Relaxed structures from a DFT study of atomic I adsorbed on Si-terminated tetragonal MoSi2(112) precovered with 7.3 Si per nm²

They can include metastable forms and reference structures, such as a clean host or a free molecule. Learned potentials proposed many of the starting structures, and made any amorphous part.

A slab (IMo24Si69), relaxed in rev-vdW-DF2 with the first 48 atoms held:
94
Lattice="12.8556 0 0 -3.222 9.6417 0 0 0 25" pbc="T T F"
Si 3.178 3.18 6
Si 9.606 3.18 6
Si -0.039 6.394 6
Si 6.389 6.394 6
Si 3.172 9.608 6
Si 9.6 9.608 6
Si 5.609 2.397 6.673
Si 12.036 2.397 6.673
Si 2.392 5.611 6.673
Si 8.82 5.611 6.673
Si -0.825 8.825 6.673
Si 5.603 8.825 6.673
Mo 1.581 1.583 7.321
Mo 8.009 1.583 7.321
Mo 4.793 4.797 7.321
Mo 11.22 4.797 7.321
Mo 1.576 8.011 7.321
Mo 8.004 8.011 7.321
Si 3.982 0.769 7.968
Si 10.41 0.769 7.968
Si 0.765 3.983 7.968
Si 7.193 3.983 7.968
Si 3.977 7.197 7.968
Si 10.404 7.197 7.968
Si 3.196 3.199 8.641
Si 9.624 3.199 8.641
Si -0.02 6.413 8.641
Si 6.407 6.413 8.641
Si 3.191 9.627 8.641
Si 9.619 9.627 8.641
Mo 5.597 2.385 9.289
Mo 12.024 2.385 9.289
Mo 2.38 5.599 9.289
Mo 8.808 5.599 9.289
Mo -0.836 8.813 9.289
Mo 5.591 8.813 9.289
Si 1.57 1.571 9.937
Si 7.997 1.571 9.937
Si 4.781 4.785 9.937
Si 11.209 4.785 9.937
Si 1.564 7.999 9.937
Si 7.992 7.999 9.937
Si 4 0.787 10.609
Si 10.428 0.787 10.609
Si 0.784 4.001 10.609
Si 7.212 4.001 10.609
Si 3.995 7.215 10.609
Si 10.423 7.215 10.609
Mo 3.186 3.182 11.26
Mo 9.6 3.176 11.289
Mo -0.026 6.396 11.315
Mo 6.394 6.402 11.285
Mo 3.173 9.624 11.28
Mo 9.603 9.619 11.281
Si 2.376 5.577 11.892
Si -0.834 8.833 11.878
Si 5.612 2.385 11.953
Si 12.014 2.374 11.988
Si 8.815 5.599 11.959
Si 5.576 8.829 11.977
Si 1.597 1.57 12.505
Si 4.769 4.817 12.54
Si 11.213 4.805 12.508
Si 8.03 8.019 12.535
Si 8.011 1.542 12.615
Si 1.579 8.025 12.621
Mo 3.994 0.794 13.191
Mo 3.952 7.229 13.186
Mo -2.386 7.26 13.171
Mo 10.501 0.808 13.283
Mo 0.81 3.973 13.266
Mo 7.229 4.07 13.308
Si 3.221 3.229 13.773
Si 9.612 3.221 13.815
Si 6.382 6.479 13.774
Si 3.15 9.607 13.84
Si -0.083 6.336 13.902
Si -3.177 9.586 13.852
Si 2.213 5.862 14.447
Si -0.569 8.624 14.426
Si 8.768 5.869 14.65
Si 1.35 1.799 14.954
Si 7.297 2.049 14.998
Si 11.922 2.183 15.02
Si 5.098 4.312 14.97
Si -1.418 4.447 14.997
Si 7.756 8.109 15.061
Si 5.205 8.105 15.217
Si 4.968 1.918 15.305
Si 9.142 0.702 15.455
Si 3.955 6.198 15.97
Si 10.603 6.486 15.968
Si 3.098 0.603 16.077
I 10.223 1.094 17.726

A slab (IMo24Si69), relaxed in rev-vdW-DF2 with the first 48 atoms held:
94
Lattice="12.8556 0 0 -3.222 9.6417 0 0 0 25" pbc="T T F"
Si 3.178 3.18 6
Si 9.606 3.18 6
Si -0.039 6.394 6
Si 6.389 6.394 6
Si 3.172 9.608 6
Si 9.6 9.608 6
Si 5.609 2.397 6.673
Si 12.036 2.397 6.673
Si 2.392 5.611 6.673
Si 8.82 5.611 6.673
Si -0.825 8.825 6.673
Si 5.603 8.825 6.673
Mo 1.581 1.583 7.321
Mo 8.009 1.583 7.321
Mo 4.793 4.797 7.321
Mo 11.22 4.797 7.321
Mo 1.576 8.011 7.321
Mo 8.004 8.011 7.321
Si 3.982 0.769 7.968
Si 10.41 0.769 7.968
Si 0.765 3.983 7.968
Si 7.193 3.983 7.968
Si 3.977 7.197 7.968
Si 10.404 7.197 7.968
Si 3.196 3.199 8.641
Si 9.624 3.199 8.641
Si -0.02 6.413 8.641
Si 6.407 6.413 8.641
Si 3.191 9.627 8.641
Si 9.619 9.627 8.641
Mo 5.597 2.385 9.289
Mo 12.024 2.385 9.289
Mo 2.38 5.599 9.289
Mo 8.808 5.599 9.289
Mo -0.836 8.813 9.289
Mo 5.591 8.813 9.289
Si 1.57 1.571 9.937
Si 7.997 1.571 9.937
Si 4.781 4.785 9.937
Si 11.209 4.785 9.937
Si 1.564 7.999 9.937
Si 7.992 7.999 9.937
Si 4 0.787 10.609
Si 10.428 0.787 10.609
Si 0.784 4.001 10.609
Si 7.212 4.001 10.609
Si 3.995 7.215 10.609
Si 10.423 7.215 10.609
Mo 3.189 3.19 11.276
Mo 9.598 3.188 11.255
Mo -0.026 6.398 11.335
Mo 6.395 6.402 11.306
Mo 3.174 9.614 11.277
Mo 9.605 9.618 11.272
Si 12.03 2.385 11.935
Si 2.382 5.584 11.936
Si -0.848 8.82 11.892
Si 5.585 8.844 11.905
Si 5.6 2.38 11.955
Si 8.814 5.581 11.955
Si 1.585 1.561 12.544
Si 11.215 4.787 12.531
Si 8.019 8.039 12.491
Si 7.994 1.553 12.557
Si 4.784 4.808 12.577
Si 1.595 8.012 12.647
Mo 3.993 0.779 13.2
Mo 10.429 0.815 13.17
Mo 0.831 3.971 13.243
Mo 10.39 7.258 13.228
Mo 7.254 4.01 13.304
Mo 4.05 7.265 13.264
Si 3.222 3.195 13.796
Si 9.653 3.172 13.778
Si 6.457 6.38 13.829
Si 3.151 9.605 13.849
Si -0.107 6.36 13.933
Si 9.592 9.637 13.86
Si -0.63 8.672 14.446
Si 2.151 5.807 14.497
Si 5.824 8.709 14.513
Si 8.875 5.605 14.687
Si -1.281 4.197 14.944
Si 1.096 1.902 14.986
Si 7.439 1.942 14.974
Si 5.196 4.117 14.993
Si 8.158 7.874 15.105
Si 11.529 1.852 15.324
Si 5.04 1.783 15.362
Si 4.104 6.103 15.603
Si 9.395 0.874 15.892
Si -2.077 6.283 15.926
Si 2.972 0.727 15.988
I 4.355 7.176 17.822
